Relaxed surfaces of TaY2Ir2PtSb3 (I-4m2)

Miller indices refer to the conventional cell with roughly a = 4.5 Å, c = 19.4 Å. A slab's termination, or an adsorbate's site, needn't be the most stable one. Unless it was free, the lattice is the bulk crystal's, which may come from another functional.

A (001) slab (8 Ir, 4 Pt, 12 Sb, 4 Ta and 8 Y atoms), relaxed in r2SCAN:
36
Lattice="6.4331 0 0 0 6.4331 0 0 0 34.5655" pbc="T T F"
Pt 1.608 1.608 8.154
Y 6.333 3.316 9.306
Y 3.316 6.333 9.306
Sb 3.258 3.258 9.357
Sb 6.391 6.391 9.357
Ir 4.825 1.608 11.089
Ir 1.608 4.825 11.089
Ta 0.004 0.004 12.46
Sb 3.216 0 12.47
Sb 0 3.216 12.47
Ta 3.212 3.212 12.46
Ir 4.825 4.825 13.849
Ir 1.608 1.608 13.856
Sb 0 0 15.561
Sb 3.216 3.216 15.561
Y 6.432 3.218 15.648
Y 3.218 6.432 15.648
Pt 4.825 1.608 17.283
Pt 1.608 4.825 17.283
Y 0.001 0.001 18.918
Y 3.216 3.216 18.918
Sb 3.217 0 19.005
Sb 0 3.217 19.005
Ir 1.608 1.608 20.716
Ir 4.825 4.825 20.709
Sb 0 0 22.096
Sb 3.217 3.217 22.096
Ta 6.429 3.221 22.106
Ta 3.221 6.429 22.106
Ir 4.825 1.608 23.477
Ir 1.608 4.825 23.477
Sb 3.175 0.042 25.209
Sb 0.042 3.175 25.209
Y 0.1 0.1 25.26
Y 3.117 3.117 25.26
Pt 4.825 4.825 26.411

A (001) slab (4 Ir, 2 Pt, 6 Sb, 2 Ta and 4 Y atoms), relaxed in r2SCAN with the first 9 atoms held:
18
Lattice="4.5489 0 0 0 4.5489 0 0 0 32.9304" pbc="T T F"
Ta 0 0 12.466
Sb 2.274 2.274 12.466
Ir 0 2.274 13.856
Sb 0 0 15.562
Y 2.274 2.274 15.648
Pt 2.274 0 17.283
Y 0 0 18.918
Sb 2.274 2.274 19.004
Ir 0 2.274 20.71
Pt 0 2.274 7.97
Sb 0 0 9.296
Y 2.274 2.274 9.327
Ir 2.274 0 11.086
Sb 0 0 22.089
Ta 2.274 2.274 22.102
Ir 2.274 0 23.464
Y 0 0 25.238
Sb 2.274 2.274 25.219

A (101) slab (6 Ir, 3 Pt, 9 Sb, 3 Ta and 6 Y atoms), relaxed in r2SCAN with the first 9 atoms held:
27
Lattice="4.5489 0 0 -2.2744 9.8976 0 0 0 27.8102" pbc="T T F"
Y 0 5.234 12.077
Ir 2.274 6.978 12.489
Sb 0 8.33 12.808
Y 2.274 1.528 13.539
Pt 0 3.12 13.915
Sb 2.274 4.795 14.31
Ta 2.274 7.807 15.022
Ir 0 9.159 15.341
Sb 0 0.922 15.733
Y 0 6.313 7.697
Sb 0 9.405 8.281
Ir 2.274 7.93 8.377
Y 2.274 2.548 8.94
Pt 0 4.164 9.463
Sb 2.274 5.768 9.91
Ta 2.274 8.846 10.65
Ir 2.274 0.354 10.923
Sb 0 1.964 11.234
Y 0 4.085 16.567
Ir 2.275 5.911 16.827
Sb 0 7.229 17.132
Y 2.275 0.49 18.106
Pt 0 2.064 18.45
Sb 2.275 3.816 18.923
Ta 2.275 6.68 19.211
Ir 0 7.988 19.585
Sb 2.275 9.439 20.21

A (100) slab (10 Ir, 5 Pt, 15 Sb, 5 Ta and 10 Y atoms), relaxed in r2SCAN:
45
Lattice="4.5489 0 0 0 19.2655 0 0 0 24.3977" pbc="T T F"
Sb 2.274 12.599 7.406
Sb 2.274 0.075 7.491
Sb 2.274 6.678 7.508
Y 2.274 3.218 7.566
Y 2.274 16.101 7.628
Pt 0 4.872 7.76
Ir 0 10.899 7.791
Ta 2.274 9.583 7.885
Ir 0 17.866 7.98
Y 0 12.79 9.801
Ir 2.274 1.473 9.901
Sb 0 3.082 9.865
Y 0 6.431 9.905
Pt 2.274 14.486 9.877
Sb 0 16.107 9.939
Ta 0 0.012 9.958
Ir 2.274 8.254 10.026
Sb 0 9.585 10.01
Sb 2.274 0.022 12.199
Y 2.274 3.181 12.199
Pt 0 4.796 12.199
Sb 2.274 6.493 12.199
Ta 2.274 9.689 12.199
Ir 0 11.06 12.199
Sb 2.274 12.742 12.199
Y 2.274 16.065 12.199
Ir 0 17.862 12.199
Ta 0 0.012 14.44
Ir 2.274 8.254 14.372
Sb 0 9.585 14.388
Ir 2.274 1.473 14.497
Sb 0 3.082 14.533
Y 0 6.431 14.493
Pt 2.274 14.486 14.52
Sb 0 16.107 14.459
Y 0 12.79 14.596
Ir 0 17.866 16.418
Ta 2.274 9.583 16.513
Pt 0 4.872 16.638
Ir 0 10.899 16.607
Y 2.274 3.218 16.832
Y 2.274 16.101 16.77
Sb 2.274 0.075 16.907
Sb 2.274 6.678 16.889
Sb 2.274 12.599 16.992

A (116) slab (10 Ir, 5 Pt, 15 Sb, 5 Ta and 10 Y atoms), relaxed in r2SCAN:
45
Lattice="6.4331 0 0 0 13.6347 0 0 0 24.6959" pbc="T T F"
Sb 3.282 4.448 7.533
Sb 3.01 13.564 7.602
Y 0.06 4.419 7.689
Sb 3.138 9.247 7.798
Y 6.401 9.203 7.776
Ir 4.985 1.963 7.934
Pt 4.871 6.782 7.924
Ta 6.405 13.545 8.042
Ir 4.75 11.535 8.147
Y 3.29 2.229 9.988
Pt 1.586 4.541 10.006
Y 3.235 6.849 10.011
Ir 1.57 13.461 10.009
Sb 0.101 2.202 10.051
Sb 0.051 6.906 10.074
Ta 3.192 11.332 10.122
Ir 1.548 9.215 10.226
Sb 6.422 11.316 10.15
Pt 4.853 2.264 12.348
Y 6.432 4.578 12.301
Sb 3.181 9.082 12.348
Ta 6.402 9.082 12.348
Ir 4.829 11.184 12.269
Sb 3.228 13.538 12.303
Sb 3.228 4.625 12.393
Ir 4.829 6.98 12.426
Y 6.432 13.586 12.395
Sb 6.422 6.847 14.546
Ir 1.548 8.948 14.47
Sb 0.101 2.327 14.645
Ta 3.192 6.831 14.574
Sb 0.051 11.258 14.622
Y 3.29 2.3 14.707
Ir 1.57 4.702 14.687
Y 3.235 11.315 14.685
Pt 1.586 13.623 14.69
Ir 4.75 6.628 16.549
Ta 6.405 4.619 16.654
Ir 4.985 2.566 16.761
Pt 4.871 11.381 16.772
Sb 3.138 8.917 16.898
Y 6.401 8.96 16.92
Y 0.06 0.11 17.007
Sb 3.01 4.599 17.094
Sb 3.282 0.081 17.162
